Relaxed structures from a DFT study of gaseous S(O)H; name: hydridooxosulfur

They can include metastable forms and fragments. An ion may have rearranged or come apart. Learned potentials proposed many of the starting structures.

The neutral form of S(O)H (1 H, 1 O and 1 S atoms, doublet), relaxed in ωB97X-D3(BJ):
3
pbc="F F F"
S -0.223 0.356 -0.411
O -0.668 0.064 0.989
H 0.891 -0.42 -0.578

The cation of S(O)H (1 H, 1 O and 1 S atoms, charge +1, singlet), relaxed in ωB97X-D3(BJ):
3
pbc="F F F"
S -0.244 0.388 -0.351
O -0.611 0.02 0.98
H 0.855 -0.409 -0.629

The anion of S(O)H (1 H, 1 O and 1 S atoms, charge -1, singlet), relaxed in ωB97X-D3(BJ):
3
pbc="F F F"
S -0.226 0.388 -0.388
O -0.662 -0.028 1.064
H 0.888 -0.36 -0.676
